Relaxed crystal structures

LiBO2 (Pnma), relaxed in r2SCAN+rVV10:
{"group": "Pnma", "cell": {"a": 4.339, "b": 5.709, "c": 6.01}, "sites": [["Li", "4c", 0.9612, 0.25, 0.6269], ["B", "4c", 0.4398, 0.25, 0.3666], ["O", "4c", 0.1175, 0.25, 0.3283], ["O", "4c", 0.5397, 0.25, 0.5734]]}

LiBO2 (C2/c), relaxed in r2SCAN+rVV10:
{"group": "C2/c", "cell": {"a": 10.344, "b": 5.993, "c": 4.368, "beta": 89.29}, "sites": [["Li", "8f", 0.0974, 0.3669, 0.4524], ["B", "8f", 0.1356, 0.114, 0.9236], ["O", "8f", 0.1497, 0.0753, 0.6062], ["O", "8f", 0.1033, 0.3171, 0.0168]]}

LiBO2 (Cmc21), relaxed in r2SCAN+rVV10:
{"group": "Cmc2_1", "cell": {"a": 3.235, "b": 10.635, "c": 4.348}, "sites": [["Li", "4a", 0, 0.2192, 0.208], ["B", "4a", 0, 0.0637, 0.6753], ["O", "4a", 0, 0.0445, 0.3549], ["O", "4a", 0, 0.1814, 0.775]]}

LiBO2 (P21), relaxed in r2SCAN+rVV10:
{"group": "P2_1", "cell": {"a": 5.28, "b": 4.341, "c": 3.186, "beta": 96.78}, "sites": [["Li", "2a", 0.4327, 0.208, 0.2435], ["B", "2a", 0.1247, 0.6746, 0.0823], ["O", "2a", 0.0843, 0.3539, 0.0713], ["O", "2a", 0.3562, 0.7735, 0.2258]]}

LiBO2 (P21/c), relaxed in r2SCAN+rVV10:
{"group": "P2_1/c", "cell": {"a": 3.201, "b": 4.327, "c": 10.569, "beta": 96.31}, "sites": [["Li", "4e", 0.2442, 0.2203, 0.4667], ["B", "4e", 0.0826, 0.6754, 0.3122], ["O", "4e", 0.0727, 0.3543, 0.2917], ["O", "4e", 0.2268, 0.7747, 0.4274]]}
